Relaxed point defects in MgSiAl4As6 (I-42d)

Each is one defect in a periodic cell, named by the atoms that it adds and removes. Nearby atoms may have rearranged, and its site needn't be the most stable one. Unless it was free, the lattice is the bulk crystal's, which may come from another functional.

Mg in place of one As atom (Al32As47Mg9Si8, charge -3), loosely relaxed in r2SCAN:
96
Lattice="-11.4672 0 0 -5.7336 -11.4672 0 2.8668 2.8668 16.8069" pbc="T T T"
Si -14.37 -8.575 0.036
Mg -5.74 -5.71 0.02
Si -2.9 -2.813 0.018
Mg -11.494 -11.41 0.065
As -15.768 -9.926 1.38
As -13.06 -7.152 1.387
As -7.29 -7.192 1.388
As -9.98 -4.224 1.396
As -4.241 -4.171 1.414
As -1.576 -1.441 1.426
As -10.055 -9.815 1.525
As -7.391 -1.415 1.474
Al -5.748 -8.492 2.787
Al -8.614 -5.705 2.843
Al -11.543 -2.885 2.765
Al -5.78 -2.816 2.783
Al -2.993 -5.755 2.878
Al -2.925 0.074 2.885
Al -11.768 -8.484 3.046
Al -8.775 0.183 3.054
Mg -6.073 0.307 3.173
As -7.096 -10.011 4.225
As -10.095 -7.1 4.229
As -12.862 -4.352 4.198
As -7.13 -4.26 4.219
As -10.212 -1.479 4.222
As -4.32 -7.236 4.259
As -4.393 -1.412 4.334
Al -13.422 -9.614 4.837
Al -8.619 -8.58 5.576
Al -5.696 -5.754 5.563
Al -2.846 -2.922 5.599
Al -8.631 -2.835 5.581
Al -11.508 -5.77 5.725
Al 0.027 0.024 5.704
Al -5.9 0.131 5.859
As -15.445 -10.099 6.827
As -13.109 -7.202 6.851
As -7.226 -7.095 6.992
As -9.935 -4.358 7.02
As -4.194 -4.402 7.017
As -1.532 -1.364 7.016
As -9.905 -10.082 7.083
As -7.28 -1.472 7.127
Mg -5.579 -8.661 8.235
Mg -11.54 -8.531 8.329
Si -2.772 -5.793 8.34
Si -8.583 -5.743 8.388
Mg -11.465 -2.864 8.415
Mg -5.676 -2.912 8.443
Si -8.662 -0.028 8.389
Si -2.824 0.022 8.432
As -9.969 -7.078 9.788
As -4.217 -7.094 9.757
As -7.223 -4.416 9.827
As -1.495 -4.378 9.821
As -9.981 -1.357 9.849
As -4.211 -1.316 9.826
As -7.239 1.324 9.772
As -1.413 1.381 9.779
Al -14.325 -8.606 11.124
Al -8.574 -8.592 11.126
Al -5.711 -5.774 11.21
Al -11.445 -5.712 11.218
Al -8.595 -2.877 11.171
Al -2.846 -2.853 11.171
Al -5.74 0.024 11.226
Al 0.01 0.013 11.252
As -12.873 -7.232 12.567
As -7.171 -7.225 12.606
As -10.035 -4.224 12.63
As -4.297 -4.246 12.576
As -7.166 -1.486 12.603
As -1.434 -1.467 12.633
As -4.289 1.52 12.593
As 1.443 1.513 12.61
Al -2.84 -5.732 13.927
Al -11.462 -8.582 14.048
Al -5.728 -8.58 14.045
Al -8.603 -5.726 13.985
Al -5.731 -2.882 14.021
Al -8.602 0.015 13.975
Al -2.874 0.029 13.983
Al -11.47 -2.843 14.072
As -4.33 -7.051 15.34
As -10.12 -7.047 15.425
As -7.094 -4.388 15.388
As -1.389 -4.375 15.399
As -4.367 -1.353 15.369
As -10.112 -1.298 15.427
As -7.101 1.347 15.401
As -1.399 1.403 15.423
Mg -2.892 -8.59 16.791
Si -5.712 -5.747 16.789
Mg -8.609 -2.877 16.801
Si -5.736 -0.021 16.795

Mg in place of one As atom (Al32As47Mg9Si8, charge +2, atomic moments summing to 0.4 μB), loosely relaxed in r2SCAN:
96
Lattice="-11.4672 0 0 -5.7336 -11.4672 0 2.8668 2.8668 16.8069" pbc="T T T"
Mg -16.842 -11.085 0.343
As -13.045 -7.28 1.305
As -7.275 -7.215 1.345
As -4.176 -4.183 1.35
As -9.917 -9.992 1.365
As -9.956 -4.251 1.382
As -7.265 -1.511 1.364
As -1.433 -1.395 1.364
Mg -14.753 -9.077 2.305
Al -11.444 -8.624 2.675
Al -11.526 -2.912 2.711
Al -5.735 -2.899 2.739
Al -8.636 -5.748 2.821
Al -2.886 -5.709 2.766
Al -2.896 -0.055 2.813
Al -6.045 -8.624 2.865
Al -8.57 -0.383 3.049
As -12.901 -10.063 4.135
As -4.375 -7.245 4.123
As -10.144 -7.193 4.173
As -12.872 -4.339 4.175
As -7.119 -4.336 4.172
As -4.4 -1.461 4.182
As -7.218 -10.124 4.293
As -10.213 -1.583 4.308
Al -2.896 -2.897 5.545
Al -14.36 -8.633 5.621
Al -8.692 -8.613 5.601
Al -11.491 -5.753 5.629
Al -5.792 -5.772 5.636
Al -8.609 -2.962 5.616
Al -5.748 -0.06 5.656
Al -0.042 -0.042 5.716
As -4.219 -4.43 6.949
As -15.695 -10.131 7.011
As -10.008 -10.123 7.019
As -13.002 -7.125 6.989
As -7.303 -7.133 6.993
As -9.97 -4.42 7.024
As -7.294 -1.395 6.984
As -1.583 -1.415 7.022
Mg -11.486 -8.598 8.44
Mg -5.76 -8.613 8.398
Si -8.613 -5.754 8.429
Si -2.881 -5.762 8.393
Mg -11.479 -2.883 8.414
Mg -5.736 -2.906 8.358
Si -8.605 -0.017 8.412
Si -2.909 -0.028 8.412
As -9.959 -7.096 9.832
As -4.248 -7.093 9.78
As -7.237 -4.388 9.794
As -1.515 -4.417 9.787
As -4.269 -1.381 9.789
As -9.98 -1.344 9.795
As -7.243 1.321 9.803
As -1.523 1.325 9.782
Al -14.343 -8.608 11.147
Al -2.873 -2.882 11.144
Al -8.58 -8.617 11.18
Al -11.472 -5.737 11.23
Al -5.73 -5.734 11.205
Al -8.587 -2.834 11.159
Al -5.74 -0.022 11.231
Al -0.004 0.015 11.221
As -12.908 -7.238 12.581
As -7.103 -7.246 12.601
As -10.023 -4.22 12.569
As -4.329 -4.231 12.578
As -7.177 -1.458 12.645
As -1.442 -1.48 12.566
As -4.304 1.472 12.587
As 1.43 1.504 12.601
Al -8.551 -5.718 13.877
Al -2.888 -5.725 13.911
Al -11.474 -8.625 14.003
Al -5.733 -2.857 14.036
Al -11.433 -2.803 13.976
Al -2.857 0.005 13.955
Al -8.591 0.08 14.012
Al -5.663 -8.588 14.09
As -10.047 -7.088 15.271
As -1.392 -4.317 15.273
As -7.092 -4.415 15.377
As -10.084 -1.31 15.397
As -4.375 -1.321 15.395
As -1.356 1.358 15.395
As -4.236 -7.086 15.489
As -7.125 1.466 15.516
Si -11.5 -5.749 16.503
Mg -8.582 -2.868 16.744
Mg -8.607 -8.577 16.765
Si -5.722 -5.752 16.758
Mg -2.837 -2.834 16.77
Si -5.763 -0.005 16.781
Si 0.059 0.073 16.779

Mg in place of one As atom (Al32As47Mg9Si8, charge +4, atomic moments summing to 0.3 μB), loosely relaxed in r2SCAN:
96
Lattice="-11.4672 0 0 -5.7336 -11.4672 0 2.8668 2.8668 16.8069" pbc="T T T"
Mg -11.479 -5.735 0.001
As -9.929 -10.013 1.383
As -15.667 -9.921 1.406
As -13.053 -7.247 1.433
As -7.285 -7.245 1.396
As -9.933 -4.236 1.4
As -4.204 -4.244 1.377
As -7.243 -1.532 1.369
As -1.528 -1.505 1.379
Al -11.253 -8.325 2.566
Al -8.945 -0.27 2.602
Al -11.508 -2.899 2.722
Al -5.769 -8.596 2.756
Al -8.59 -5.726 2.823
Al -5.74 -2.962 2.753
Al -2.768 0.003 2.838
Al -2.887 -5.694 2.852
Mg -6.024 0.241 2.988
As -7.09 -10.018 4.219
As -4.428 -7.107 4.17
As -12.844 -4.306 4.202
As -7.12 -4.305 4.216
As -10.178 -1.5 4.248
As -4.337 -1.452 4.183
As -10.074 -7.133 4.264
Al -8.56 -8.585 5.587
Al -8.621 -2.91 5.568
Al -11.475 -5.692 5.674
Al -5.767 -5.704 5.691
Al -2.805 -2.919 5.652
Al -0.035 0.003 5.66
Al -14.656 -8.266 5.874
Al -5.46 -0.241 5.995
As -15.648 -10.133 6.975
As -7.261 -7.095 7.028
As -9.938 -4.359 7.029
As -4.215 -4.359 7.027
As -1.533 -1.35 7.028
As -7.327 -1.33 6.972
As -9.878 -10.043 7.079
As -12.976 -7.048 7.064
Mg -5.731 -8.604 8.417
Si -8.603 -5.73 8.43
Mg -11.465 -2.859 8.428
Mg -5.75 -2.851 8.414
Mg -11.478 -8.588 8.457
Si -2.874 -5.688 8.474
Si -8.584 0.038 8.474
Si -2.836 -0.002 8.481
As -9.967 -7.061 9.815
As -4.236 -7.071 9.808
As -7.237 -4.377 9.804
As -1.491 -4.366 9.836
As -9.967 -1.324 9.802
As -4.25 -1.333 9.813
As -1.47 1.349 9.835
As -7.218 1.358 9.839
Al -14.341 -8.588 11.18
Al -8.593 -8.585 11.164
Al -5.733 -5.722 11.235
Al -8.601 -2.854 11.161
Al -2.876 -2.856 11.176
Al -11.462 -5.723 11.253
Al -5.731 -0.001 11.268
Al 0.013 -0.001 11.265
As -12.901 -7.223 12.602
As -7.158 -7.219 12.599
As -10.037 -4.214 12.599
As -4.304 -4.232 12.608
As -7.172 -1.496 12.615
As -1.427 -1.503 12.605
As -4.29 1.505 12.599
As 1.44 1.499 12.617
Al -8.603 -5.722 13.922
Al -2.86 -5.723 13.949
Al -2.859 0 13.934
Al -11.47 -8.604 14.013
Al -5.732 -8.599 14.028
Al -11.469 -2.868 14.047
Al -5.746 -2.875 14.035
Al -8.607 -0.008 13.967
As -10.105 -7.061 15.361
As -4.358 -7.074 15.396
As -7.133 -4.393 15.399
As -1.374 -4.395 15.409
As -10.103 -1.345 15.414
As -4.348 -1.348 15.381
As -7.103 1.349 15.394
As -1.351 1.318 15.374
Mg -8.604 -8.611 16.652
Si -11.453 -5.742 16.744
Si -5.705 -5.692 16.723
Si -5.784 -0.067 16.711
Mg -2.878 -2.882 16.795
Si -0.004 -0.002 16.781
Mg 2.863 2.863 16.789

Mg in place of one As atom (Al32As47Mg9Si8, charge -2, atomic moments summing to 0.4 μB), loosely relaxed in r2SCAN:
96
Lattice="-11.4672 0 0 -5.7336 -11.4672 0 2.8668 2.8668 16.8069" pbc="T T T"
Mg -11.489 -11.418 0.032
Si -14.368 -8.579 0.03
Si -8.623 -8.598 0.001
Mg -5.752 -5.718 0.024
Si -2.902 -2.831 0.02
As -15.767 -9.936 1.375
As -7.311 -7.199 1.397
As -13.061 -7.142 1.377
As -9.968 -4.21 1.396
As -4.255 -4.177 1.42
As -1.586 -1.45 1.426
As -10.074 -9.84 1.543
As -7.365 -1.418 1.472
Al -5.752 -8.508 2.777
Al -8.62 -5.697 2.847
Al -11.548 -2.883 2.761
Al -5.78 -2.827 2.789
Al -2.984 -5.746 2.876
Al -2.91 0.07 2.89
Al -11.762 -8.431 3.043
Al -8.805 0.124 3.022
Mg -6.113 0.333 3.183
As -7.095 -10.009 4.223
As -10.092 -7.086 4.239
As -12.88 -4.321 4.2
As -7.103 -4.294 4.217
As -10.202 -1.514 4.234
As -4.289 -7.271 4.251
As -4.427 -1.37 4.315
Al -13.431 -9.631 4.877
Al -8.617 -8.579 5.577
Al -5.671 -5.779 5.581
Al -8.611 -2.872 5.585
Al -2.858 -2.884 5.601
Al -11.501 -5.736 5.719
Al 0.025 0.011 5.679
Al -5.897 0.135 5.904
As -15.407 -10.123 6.778
As -13.082 -7.193 6.839
As -7.226 -7.103 6.991
As -9.931 -4.359 7.035
As -4.19 -4.389 7.011
As -1.524 -1.356 7.02
As -9.893 -10.072 7.091
As -7.269 -1.493 7.124
Mg -5.556 -8.659 8.204
Mg -11.525 -8.522 8.339
Si -2.787 -5.8 8.33
Si -8.574 -5.743 8.394
Mg -11.462 -2.863 8.419
Si -8.624 -0.037 8.391
Si -2.817 0.025 8.438
Mg -5.666 -2.919 8.458
As -9.964 -7.071 9.792
As -4.221 -7.097 9.755
As -7.223 -4.412 9.829
As -1.496 -4.397 9.8
As -9.985 -1.339 9.838
As -4.199 -1.321 9.825
As -7.227 1.332 9.777
As -1.39 1.384 9.762
Al -14.325 -8.603 11.128
Al -8.564 -8.594 11.113
Al -5.715 -5.771 11.212
Al -11.453 -5.716 11.222
Al -8.594 -2.866 11.161
Al -2.845 -2.867 11.164
Al -5.731 0.018 11.222
Al 0.013 0.02 11.256
As -12.891 -7.224 12.584
As -7.173 -7.228 12.602
As -10.04 -4.215 12.616
As -4.3 -4.244 12.585
As -7.165 -1.484 12.601
As -1.435 -1.473 12.622
As -4.284 1.521 12.581
As 1.442 1.522 12.617
Al -11.458 -8.579 14.037
Al -8.607 -5.721 13.969
Al -2.86 -5.729 13.956
Al -5.733 -2.872 14.031
Al -8.604 0.016 13.971
Al -2.881 0.023 13.973
Al -5.743 -8.583 14.052
Al -11.473 -2.844 14.068
As -4.371 -7.054 15.384
As -10.118 -7.042 15.413
As -7.112 -4.379 15.393
As -1.389 -4.375 15.408
As -10.115 -1.297 15.422
As -4.375 -1.333 15.395
As -7.103 1.358 15.396
As -1.401 1.378 15.422
Mg -2.902 -8.598 16.796
Mg -8.609 -2.855 16.801
Si -5.749 0.008 16.8

Mg in place of one Si atom (Al32As48Mg9Si7, charge -1, atomic moments summing to 0.5 μB), loosely relaxed in r2SCAN:
96
Lattice="-11.4672 0 0 -5.7336 -11.4672 0 2.8668 2.8668 16.8069" pbc="T T T"
Mg -5.7 -5.677 0.025
Mg -0.032 -0.049 0.014
As -15.678 -9.977 1.386
As -9.928 -9.983 1.409
As -13.01 -7.216 1.411
As -7.254 -7.221 1.389
As -9.945 -4.232 1.408
As -7.249 -1.506 1.406
As -4.245 -4.274 1.584
As -1.465 -1.445 1.584
Al -11.47 -8.601 2.738
Al -5.735 -8.603 2.746
Al -8.605 -5.731 2.834
Al -5.777 -2.908 2.811
Al -11.428 -2.841 2.811
Al -8.592 -0.008 2.826
Al -2.898 -5.761 2.898
Al -2.85 0.013 2.892
As -12.832 -10.034 4.201
As -7.094 -9.996 4.239
As -10.106 -7.168 4.201
As -4.378 -7.216 4.248
As -12.818 -4.307 4.223
As -4.389 -1.435 4.227
As -7.149 -4.311 4.264
As -10.053 -1.422 4.253
Al -14.335 -8.63 5.583
Al -8.605 -8.58 5.576
Al -8.606 -2.868 5.625
Al -2.864 -2.869 5.556
Al -11.465 -5.738 5.658
Al -5.744 -5.749 5.658
Al -5.743 0.001 5.659
Al 0.007 0.009 5.652
As -15.675 -10.102 7.027
As -9.929 -10.098 6.999
As -12.997 -7.115 7
As -7.274 -7.101 7.024
As -9.96 -4.367 7.034
As -4.198 -4.375 6.988
As -7.264 -1.357 7.032
As -1.522 -1.368 6.991
Mg -11.471 -8.615 8.39
Mg -5.737 -8.596 8.414
Si -8.609 -5.73 8.41
Si -2.865 -5.741 8.392
Mg -11.484 -2.86 8.422
Mg -5.715 -2.867 8.382
Si -8.614 -0.003 8.422
Si -2.851 0.002 8.392
As -9.975 -7.088 9.781
As -4.233 -7.065 9.797
As -7.229 -4.376 9.774
As -1.51 -4.403 9.801
As -9.976 -1.344 9.818
As -4.216 -1.344 9.774
As -7.245 1.347 9.793
As -1.495 1.341 9.807
Al -8.605 -8.592 11.149
Al -14.342 -8.597 11.163
Al -11.476 -5.76 11.215
Al -5.733 -5.706 11.212
Al -8.594 -2.876 11.154
Al -2.862 -2.863 11.161
Al -5.726 -0.001 11.177
Al -0.003 0.002 11.255
As -7.105 -1.511 12.541
As -4.356 1.516 12.543
As -12.91 -7.224 12.609
As -7.162 -7.191 12.552
As -10.041 -4.272 12.553
As -4.297 -4.235 12.604
As -1.445 -1.497 12.6
As 1.441 1.503 12.597
Al -8.562 -0.056 13.903
Al -2.902 0.066 13.912
Al -5.784 -8.592 14.003
Al -8.602 -5.733 13.954
Al -2.869 -5.727 13.985
Al -11.421 -2.868 14.005
Al -11.478 -8.6 14.05
Al -5.724 -2.866 14.054
As -9.979 -1.428 15.248
As -1.47 1.425 15.255
As -10.106 -7.059 15.406
As -4.368 -7.099 15.394
As -7.094 -4.407 15.41
As -1.365 -4.358 15.4
As -4.351 -1.316 15.393
As -7.115 1.322 15.391
Mg 0.006 -0.003 16.735
Si -5.722 -5.752 16.798
Si -11.476 -5.716 16.795
Mg -8.607 -2.859 16.78
Si -5.735 0 16.8
Mg -2.86 2.855 16.772

Al in place of one As atom (Al33As47Mg8Si8, charge -2), relaxed in r2SCAN:
96
Lattice="-11.4672 0 0 -5.7336 -11.4672 0 2.8668 2.8668 16.8069" pbc="T T T"
Si -14.35 -8.599 0.012
Si -2.877 -2.856 0.006
Mg -11.487 -11.441 0.081
As -15.7 -9.974 1.384
As -9.89 -9.923 1.371
As -13.007 -7.191 1.35
As -7.248 -7.212 1.39
As -9.945 -4.25 1.391
As -4.218 -4.224 1.399
As -7.309 -1.51 1.398
As -1.536 -1.492 1.402
Al -11.454 -8.584 2.726
Al -5.733 -8.593 2.748
Al -2.896 -5.761 2.828
Al -8.577 -5.708 2.849
Al -11.495 -2.897 2.757
Al -5.735 -2.826 2.759
Al -2.889 0.013 2.848
Al -8.603 0.005 2.896
Al -12.769 -10.033 4.204
As -7.097 -10.035 4.201
As -10.061 -7.14 4.175
As -4.422 -7.136 4.21
As -12.844 -4.352 4.189
As -7.103 -4.252 4.212
As -10.16 -1.469 4.199
As -4.335 -1.457 4.227
Al -14.336 -8.613 5.515
Al -8.62 -8.614 5.552
Al -11.473 -5.78 5.638
Al -5.758 -5.705 5.646
Al -2.851 -2.895 5.551
Al -8.631 -2.848 5.572
Al -5.731 -0.022 5.682
Al -0.007 -0.013 5.655
As -15.702 -10.106 7.02
As -9.898 -10.139 7.029
As -13.045 -7.089 7.008
As -7.267 -7.109 6.998
As -9.953 -4.385 6.998
As -4.209 -4.352 7.016
As -1.527 -1.386 7.012
As -7.282 -1.419 7.054
Mg -11.491 -8.624 8.326
Mg -5.735 -8.604 8.406
Si -8.61 -5.749 8.392
Si -2.853 -5.707 8.414
Mg -11.459 -2.874 8.398
Mg -5.735 -2.876 8.432
Si -8.621 -0.011 8.392
Si -2.827 0.008 8.427
As -9.989 -7.098 9.78
As -4.231 -7.068 9.801
As -7.241 -4.42 9.815
As -1.493 -4.369 9.833
As -9.977 -1.347 9.818
As -4.222 -1.333 9.812
As -7.236 1.334 9.789
As -1.469 1.34 9.847
Al -14.327 -8.599 11.143
Al -8.612 -8.607 11.157
Al -5.737 -5.754 11.238
Al -11.454 -5.736 11.227
Al -8.601 -2.875 11.156
Al -2.86 -2.846 11.175
Al -5.734 0.005 11.227
Al 0.019 -0.001 11.263
As -12.881 -7.239 12.589
As -7.179 -7.241 12.608
As -10.029 -4.24 12.612
As -4.3 -4.242 12.585
As -7.164 -1.501 12.594
As -1.426 -1.487 12.629
As -4.308 1.499 12.612
As 1.443 1.513 12.611
Al -2.847 -5.734 13.938
Al -8.599 -5.74 13.985
Al -5.73 -2.88 14.029
Al -8.592 0.01 13.962
Al -2.866 0.01 13.983
Al -11.465 -8.6 14.064
Al -5.742 -8.602 14.057
Al -11.461 -2.868 14.06
As -10.101 -7.072 15.42
As -4.335 -7.07 15.358
As -7.087 -4.398 15.395
As -1.371 -4.399 15.39
As -4.368 -1.357 15.38
As -10.1 -1.312 15.392
As -7.097 1.326 15.405
As -1.392 1.364 15.432
Si -5.686 -5.735 16.778
Mg -8.6 -2.859 16.778
Mg -2.855 -2.861 16.796
Si -5.722 -0.023 16.8
Mg 2.862 2.865 16.798

Si in place of one Mg atom (Al32As48Mg7Si9, charge +2), relaxed in r2SCAN:
96
Lattice="-11.4672 0 0 -5.7336 -11.4672 0 2.8668 2.8668 16.8069" pbc="T T T"
Mg -5.732 0 0
Si -8.566 -8.618 0.058
Si -8.635 -2.85 0.067
As -15.778 -10.064 1.344
As -1.424 -1.402 1.349
As -9.93 -9.978 1.408
As -13.051 -7.292 1.39
As -7.238 -7.206 1.398
As -9.96 -4.271 1.4
As -4.142 -4.179 1.388
As -7.266 -1.487 1.409
Al -11.482 -8.613 2.756
Al -5.781 -8.591 2.777
Al -2.862 -5.735 2.822
Al -11.411 -2.874 2.773
Al -5.716 -2.859 2.751
Al -8.595 -5.738 2.86
Al -8.615 -0.058 2.866
Al -2.855 0.056 2.869
As -12.861 -10.043 4.182
As -7.099 -10.02 4.237
As -10.116 -7.17 4.19
As -4.353 -7.18 4.177
As -12.839 -4.284 4.174
As -7.08 -4.299 4.189
As -10.103 -1.444 4.24
As -4.343 -1.428 4.18
Al -14.333 -8.603 5.571
Al -8.623 -8.59 5.589
Al -5.734 -5.752 5.639
Al -11.462 -5.717 5.638
Al -8.578 -2.883 5.583
Al -2.866 -2.865 5.566
Al -5.734 -0.001 5.634
Al -0.003 0.001 5.683
As -15.666 -10.095 7.013
As -9.955 -10.101 7.004
As -12.99 -7.092 6.985
As -7.264 -7.103 7.004
As -9.931 -4.366 7.005
As -4.203 -4.375 6.981
As -7.25 -1.372 6.997
As -1.541 -1.371 7.011
Mg -11.464 -8.584 8.401
Mg -5.746 -8.608 8.41
Si -8.589 -5.728 8.409
Si -2.863 -5.733 8.39
Mg -11.465 -2.868 8.398
Mg -5.727 -2.879 8.392
Si -8.588 -0.002 8.398
Si -2.887 -0.009 8.409
As -9.951 -7.071 9.81
As -4.236 -7.07 9.79
As -7.225 -4.383 9.817
As -1.498 -4.393 9.798
As -4.245 -1.357 9.816
As -9.962 -1.344 9.795
As -7.222 1.341 9.797
As -1.522 1.336 9.81
Al -14.335 -8.6 11.126
Al -8.602 -8.6 11.177
Al -11.448 -5.719 11.217
Al -5.726 -5.734 11.229
Al -2.866 -2.885 11.165
Al -8.595 -2.85 11.167
Al -5.737 -0.004 11.232
Al -0.018 -0.018 11.21
As -12.899 -7.221 12.57
As -7.137 -7.236 12.621
As -4.307 -4.25 12.633
As -10.018 -4.234 12.614
As -7.158 -1.483 12.638
As -1.443 -1.5 12.612
As -4.327 1.499 12.624
As 1.427 1.49 12.567
Al -2.815 -5.731 13.944
Al -8.655 -0.001 13.942
Al -5.726 -8.658 14.027
Al -11.473 -8.542 14.023
Al -8.586 -5.743 13.96
Al -11.467 -2.869 14.031
Al -2.877 0.006 13.96
Al -5.731 -2.868 14.071
As -10.101 -7.073 15.403
As -7.046 -4.46 15.41
As -1.396 -4.371 15.406
As -10.072 -1.363 15.402
As -4.425 -1.269 15.413
As -1.365 1.339 15.402
As -4.267 -7.173 15.462
As -7.19 1.433 15.455
Si -11.504 -5.748 16.746
Si 0.041 0.015 16.745
Mg -8.599 -2.948 16.801
Mg -2.87 -2.785 16.803
Si -8.596 2.86 16.8

Si in place of one Mg atom (Al32As48Mg7Si9, charge +1, atomic moments summing to 0.4 μB), relaxed in r2SCAN:
96
Lattice="-11.4672 0 0 -5.7336 -11.4672 0 2.8668 2.8668 16.8069" pbc="T T T"
Si -8.568 -8.645 0.061
Si -8.631 -2.825 0.061
Si -11.459 -0.008 0.099
As -15.712 -9.999 1.277
As -1.488 -1.466 1.279
As -9.94 -9.996 1.41
As -12.952 -7.193 1.404
As -7.252 -7.229 1.401
As -4.241 -4.279 1.402
As -9.945 -4.241 1.402
As -7.259 -1.474 1.411
Al -5.753 -8.618 2.742
Al -5.732 -2.876 2.749
Al -11.444 -2.848 2.739
Al -11.465 -8.596 2.753
Al -8.597 -5.737 2.849
Al -2.861 -5.735 2.829
Al -8.636 -0.024 2.829
Al -2.832 0.023 2.831
As -12.862 -10.036 4.165
As -7.096 -10.027 4.215
As -10.103 -7.168 4.201
As -4.353 -7.195 4.171
As -12.838 -4.272 4.173
As -7.094 -4.302 4.2
As -10.108 -1.439 4.216
As -4.34 -1.433 4.163
Al -14.332 -8.607 5.565
Al -8.609 -8.598 5.582
Al -5.728 -5.758 5.629
Al -11.464 -5.714 5.632
Al -8.592 -2.874 5.574
Al -2.865 -2.861 5.561
Al -5.735 -0.002 5.61
Al -0.003 0.001 5.667
As -15.669 -10.096 7.011
As -9.956 -10.106 6.995
As -12.99 -7.094 6.984
As -7.259 -7.102 7.004
As -9.933 -4.365 7.006
As -4.202 -4.375 6.978
As -7.249 -1.369 6.988
As -1.541 -1.366 7.011
Mg -11.46 -8.587 8.399
Mg -5.745 -8.607 8.413
Si -8.587 -5.727 8.411
Si -2.862 -5.734 8.389
Mg -11.467 -2.866 8.399
Mg -5.728 -2.877 8.389
Si -8.589 -0.001 8.395
Si -2.892 -0.009 8.412
As -9.947 -7.076 9.812
As -4.234 -7.07 9.793
As -7.218 -4.385 9.822
As -1.498 -4.394 9.799
As -4.254 -1.356 9.823
As -9.961 -1.341 9.794
As -7.222 1.34 9.798
As -1.525 1.338 9.812
Al -14.332 -8.6 11.136
Al -8.6 -8.6 11.195
Al -11.45 -5.725 11.222
Al -5.72 -5.738 11.246
Al -2.87 -2.889 11.171
Al -8.594 -2.848 11.17
Al -5.743 0.002 11.25
Al -0.016 -0.013 11.216
As -12.898 -7.225 12.578
As -7.124 -7.246 12.639
As -10.018 -4.235 12.604
As -1.446 -1.498 12.603
As -4.34 1.514 12.64
As 1.428 1.492 12.573
As -4.295 -4.258 12.65
As -7.172 -1.477 12.65
Al -8.58 -5.739 13.959
Al -2.805 -5.749 13.983
Al -11.466 -2.866 14.02
Al -8.664 0.015 13.978
Al -2.884 0.006 13.957
Al -5.715 -8.673 14.065
Al -11.484 -8.528 14.066
Al -5.733 -2.867 14.072
As -10.086 -7.042 15.404
As -7.035 -4.467 15.41
As -1.37 -4.362 15.393
As -10.096 -1.369 15.395
As -4.43 -1.267 15.408
As -1.382 1.31 15.402
As -4.245 -7.202 15.494
As -7.216 1.46 15.487
Mg -8.601 -8.601 16.789
Si -11.422 -5.657 16.774
Mg -8.552 -2.893 16.773
Mg -2.914 -2.841 16.772
Si -0.046 -0.073 16.773
